Relaxed structures: P63mc MoN(10-10) on Fm-3m HoS(100)

1 cell of MoN(10-10) on 2 of HoS(100), with [1-210] along [001]; the film is strained by −3.2% and −4.8% in the plane and +4.4% along its normal. The learned potential PET-MAD placed the film on the substrate, for up to three pairs of terminations. DFT then relaxed up to 6 Å on each side of the interface, with the rest of the substrate held and the rest of the film rigid, and the same atoms of each slab alone.

The interface (10 Ho, 24 Mo, 24 N and 10 S atoms), relaxed in r2SCAN+rVV10:
68
Lattice="3.8588 3.8588 0 -3.8588 3.8588 0 0 0 43.2" pbc="T T F"
S -1.93 1.932 7.587
S 1.929 1.932 7.587
Ho 0 0.002 7.902
Ho 0 3.86 7.902
S -0.001 0.001 10.536
Ho -1.929 1.929 10.464
Ho 1.929 1.929 10.464
S -0.001 3.86 10.536
Ho 0 0 13.253
S -1.929 1.929 13.253
S 1.929 1.929 13.253
Ho 0 3.859 13.253
Ho -1.913 1.925 16.007
Ho 1.927 1.946 16.002
S -3.842 3.856 16.036
S -0.004 3.874 16.035
S 1.832 2.063 18.639
S -1.811 1.831 18.68
Ho -3.672 3.718 19.489
Ho -0.173 4.056 19.465
N -1.981 3.873 21.121
N 0.018 5.705 21.155
Mo -1.827 1.939 21.984
Mo -0.092 3.639 22.219
Mo -1.816 5.755 22.241
Mo -0.043 7.56 22.332
N 0.003 1.802 23.084
N 1.874 3.833 23.084
N 1.104 6.515 23.782
N -0.916 4.674 23.877
Mo -2.893 4.644 24.647
Mo -0.913 6.641 24.606
Mo -0.933 2.757 24.853
Mo 1.009 4.693 24.887
N 1.065 2.688 25.624
N 2.98 4.631 25.678
N -1.967 3.781 26.402
N -0.066 5.755 26.401
Mo 0.032 3.764 27.148
Mo 1.913 5.649 27.17
Mo -1.947 5.65 27.445
Mo 0.032 7.624 27.468
N -0.073 1.901 28.237
N 1.868 3.796 28.241
N -0.864 4.608 28.959
N 1.058 6.532 28.994
Mo -2.843 4.691 29.749
Mo -0.96 6.588 29.747
Mo -0.913 2.761 30.051
Mo 0.969 4.657 30.054
N 1.061 2.679 30.839
N 2.974 4.618 30.809
N -2.01 3.828 31.554
N -0.057 5.722 31.551
Mo -0.024 3.716 32.345
Mo 1.948 5.703 32.353
Mo -1.881 5.682 32.626
Mo -0.018 7.556 32.606
N -0.031 1.833 33.367
N 1.859 3.822 33.388
N -0.855 4.603 34.141
N 1.013 6.584 34.146
Mo -2.81 4.719 34.941
Mo -0.967 6.55 34.96
Mo -0.931 2.615 35.05
Mo 1.13 4.696 35.115
N 0.965 2.776 35.778
N 3.015 4.597 35.813

The strained slab of P63mc MoN(10-10) alone (24 Mo and 24 N atoms), relaxed in r2SCAN+rVV10:
48
Lattice="3.8588 3.8588 0 -3.8588 3.8588 0 0 0 28" pbc="T T F"
N -1.979 3.847 6.804
N 0.052 5.673 6.836
Mo -1.835 1.937 7.484
Mo -0.073 3.706 7.5
Mo -1.825 5.756 7.69
Mo -0.035 7.553 7.669
N 0.023 1.84 8.498
N 1.88 3.851 8.501
N -0.851 4.644 9.27
N 1.095 6.569 9.257
Mo -2.848 4.699 10.007
Mo -0.909 6.656 10.001
Mo -0.908 2.779 10.272
Mo 1.022 4.707 10.271
N 1.093 2.709 11.045
N 3.016 4.64 11.063
N -1.948 3.814 11.808
N -0.046 5.778 11.813
Mo 0.055 3.79 12.547
Mo 1.936 5.675 12.568
Mo -1.924 5.676 12.844
Mo 0.055 7.65 12.866
N -0.05 1.927 13.635
N 1.891 3.822 13.639
N -0.841 4.634 14.358
N 1.081 6.558 14.392
Mo -2.82 4.716 15.147
Mo -0.937 6.614 15.145
Mo -0.89 2.787 15.449
Mo 0.992 4.683 15.453
N 1.084 2.705 16.237
N 2.997 4.644 16.208
N -0.034 5.748 16.949
N -1.987 3.853 16.952
Mo -0.001 3.742 17.743
Mo 1.971 5.729 17.751
Mo -1.858 5.708 18.024
Mo 0.005 7.582 18.005
N -0.008 1.859 18.766
N 1.882 3.848 18.786
N -0.832 4.629 19.539
N 1.036 6.61 19.544
Mo -2.787 4.745 20.339
Mo -0.908 2.641 20.449
Mo -0.944 6.576 20.358
Mo 1.153 4.722 20.514
N 0.988 2.802 21.177
N 3.038 4.622 21.211

The interface (10 Ho, 24 Mo, 24 N and 10 S atoms), relaxed in r2SCAN+rVV10:
68
Lattice="3.8588 3.8588 0 -3.8588 3.8588 0 0 0 43.2" pbc="T T F"
S -1.93 1.932 7.567
S 1.929 1.932 7.567
Ho 0 0.002 7.881
Ho 0 3.86 7.881
Ho -1.929 1.929 10.444
Ho 1.929 1.929 10.444
S -0.001 0.001 10.516
S -0.001 3.86 10.516
Ho 0 0 13.233
S -1.929 1.929 13.233
S 1.929 1.929 13.233
Ho 0 3.859 13.233
S -0.003 0.015 16.014
Ho -1.933 1.945 15.986
S 0.016 3.854 16.013
Ho -1.913 5.784 15.983
S -1.797 5.69 18.62
S -2.027 2.044 18.657
Ho 0.196 3.684 19.447
Ho -0.142 0.184 19.474
N 0.013 1.878 21.102
N 1.845 3.878 21.138
Mo -1.921 2.031 21.973
Mo 1.895 2.045 22.222
Mo -0.222 3.766 22.2
Mo 3.707 3.818 22.315
N -2.054 3.861 23.076
N -0.029 5.73 23.062
N 2.651 4.96 23.771
N 0.813 2.936 23.855
Mo 0.779 0.964 24.637
Mo 2.781 2.942 24.583
Mo -1.097 2.929 24.843
Mo 0.817 4.852 24.865
N -1.177 4.928 25.622
N 0.765 6.828 25.652
N -0.069 1.884 26.41
N 1.884 3.796 26.363
Mo -0.096 3.88 27.143
Mo 1.787 5.777 27.141
Mo 1.835 1.95 27.445
Mo 3.716 3.847 27.448
N -1.984 3.793 28.202
N -0.047 5.727 28.237
N 0.746 3.019 28.958
N 2.687 4.915 28.956
Mo 0.849 1.024 29.726
Mo 2.731 2.909 29.747
Mo -1.129 2.91 30.023
Mo 0.85 4.884 30.045
N -1.157 4.908 30.808
N 0.747 6.872 30.808
N -0.04 1.867 31.529
N 1.888 3.799 31.546
Mo -0.11 3.849 32.33
Mo 1.826 5.807 32.317
Mo 1.807 1.943 32.597
Mo 3.739 3.886 32.61
N -1.975 3.814 33.38
N -0.058 5.73 33.37
N 0.797 2.957 34.13
N 2.674 4.944 34.118
Mo 0.76 0.973 34.922
Mo 2.783 2.996 34.914
Mo -1.1 3.079 35.093
Mo 0.685 4.864 35.087
N -1.205 4.963 35.806
N 0.838 6.774 35.773

The strained slab of P63mc MoN(10-10) alone (24 Mo and 24 N atoms), relaxed in r2SCAN+rVV10:
48
Lattice="3.8588 3.8588 0 -3.8588 3.8588 0 0 0 28" pbc="T T F"
N -0.015 1.877 6.791
N 1.813 3.904 6.826
Mo -1.927 2.016 7.479
Mo -0.16 3.783 7.478
Mo 1.899 2.027 7.664
Mo 3.692 3.826 7.673
N -2.016 3.875 8.496
N -0.013 5.73 8.488
N 0.773 3.008 9.253
N 2.709 4.943 9.252
Mo 0.842 1.02 10
Mo 2.782 2.93 9.984
Mo -1.086 2.942 10.273
Mo 0.843 4.874 10.261
N -1.149 4.946 11.046
N 0.77 6.867 11.044
N -0.035 1.896 11.823
N 1.907 3.81 11.781
Mo -0.069 3.897 12.549
Mo 1.813 5.795 12.547
Mo 1.861 1.968 12.851
Mo 3.742 3.864 12.854
N -1.958 3.81 13.608
N -0.021 5.744 13.643
N 0.772 3.037 14.364
N 2.713 4.932 14.361
Mo 0.876 1.042 15.132
Mo 2.757 2.926 15.153
Mo -1.103 2.928 15.429
Mo 0.876 4.901 15.451
N -1.13 4.925 16.214
N 0.773 6.889 16.214
N -0.014 1.885 16.934
N 1.914 3.817 16.952
Mo -0.084 3.866 17.736
Mo 1.852 5.825 17.723
Mo 1.833 1.96 18.003
Mo 3.765 3.904 18.016
N -1.948 3.831 18.786
N -0.032 5.747 18.776
N 0.823 2.974 19.536
N 2.7 4.962 19.524
Mo 0.787 0.991 20.328
Mo 2.81 3.014 20.32
Mo -1.074 3.096 20.499
Mo 0.711 4.882 20.492
N -1.179 4.98 21.211
N 0.864 6.792 21.179
